Relaxed crystal structures

Co2Mn3O8 (R3m), relaxed in r2SCAN+U:
{"group": "R3m", "cell": {"a": 5.753, "c": 14.689}, "sites": [["Co", "3a", 0, 0, 0], ["Co", "3a", 0, 0, 0.3795], ["Mn", "9b", 0.4966, 0.5034, 0.503], ["O", "3a", 0, 0, 0.2401], ["O", "3a", 0, 0, 0.7682], ["O", "9b", 0.152, 0.304, 0.0962], ["O", "9b", -0.1508, -0.3016, -0.0959]]}

Co3FeO4 (P21), relaxed in r2SCAN+U:
{"group": "P2_1", "cell": {"a": 5.729, "b": 5.215, "c": 6.458, "beta": 91.35}, "sites": [["Co", "2a", 0.1649, 0, 0.0109], ["Co", "2a", 0.1719, 0.9965, 0.5043], ["Co", "2a", 0.3272, 0.4953, 0.7577], ["Fe", "2a", 0.3389, 0.5046, 0.2642], ["O", "2a", 0.1563, 0.6127, 0.503], ["O", "2a", 0.1629, 0.6182, 0.0014], ["O", "2a", 0.331, 0.1127, 0.7616], ["O", "2a", 0.344, 0.1108, 0.2601]]}

Co3MnO4 (R-3m), relaxed in r2SCAN+U:
{"group": "R-3m", "cell": {"a": 3.059, "c": 29.553}, "sites": [["Mn", "3a", 0, 0, 0], ["Co", "3b", 0, 0, 0.5], ["Co", "6c", 0, 0, 0.2482], ["O", "6c", 0, 0, 0.1259], ["O", "6c", 0, 0, 0.3774]]}

Co3MnO4 (I-42m), relaxed in r2SCAN+U:
{"group": "I-42m", "cell": {"a": 4.602, "c": 9.186}, "sites": [["Mn", "2a", 0, 0, 0], ["Co", "2b", 0, 0, 0.5], ["Co", "4d", 0, 0.5, 0.25], ["O", "8i", 0.254, 0.254, 0.1266]]}
